Relaxed surfaces of Ir3CsO6 (Cmcm)

Miller indices refer to the conventional cell with roughly a = 9.4 Å, b = 5.4 Å, c = 13.9 Å. A slab's termination, or an adsorbate's site, needn't be the most stable one. Unless it was free, the lattice is the bulk crystal's, which may come from another functional.

A (001) slab (4 Cs, 12 Ir and 24 O atoms), relaxed in r2SCAN:
40
Lattice="5.4346 0 0 -0.0031 9.4148 0 0 0 30.0862" pbc="T T F"
Cs 0.9 7.838 8.5
O 1.815 0.006 10.679
O 4.533 1.567 10.728
O 1.824 3.14 10.703
O 4.53 4.712 10.713
O 1.811 6.269 10.693
O 4.503 7.845 10.686
Ir 5.432 0.004 11.624
Ir 2.718 1.573 11.602
Ir 0.012 3.143 11.594
Ir 2.72 4.702 11.605
Ir 5.426 6.27 11.627
Ir 2.709 7.847 11.632
O 3.615 0.002 12.535
O 0.916 1.575 12.534
O 3.628 3.14 12.518
O 0.91 4.701 12.539
O 3.617 6.273 12.536
O 0.896 7.849 12.529
Cs 4.524 1.569 15.036
Cs 1.805 6.277 15.05
O 0.901 1.565 17.55
O 3.625 9.408 17.547
O 3.614 3.142 17.557
O 0.896 4.71 17.551
O 3.631 6.282 17.552
O 0.909 7.847 17.568
Ir 2.71 1.563 18.459
Ir 5.428 3.14 18.454
Ir 2.713 4.712 18.462
Ir -0.001 6.28 18.484
Ir 2.727 7.85 18.492
Ir 0.001 9.41 18.481
O 1.814 0.005 19.374
O 4.53 1.561 19.394
O 1.787 3.137 19.4
O 4.53 4.714 19.407
O 1.815 6.274 19.358
O 4.54 7.847 19.383
Cs 3.619 3.131 21.587
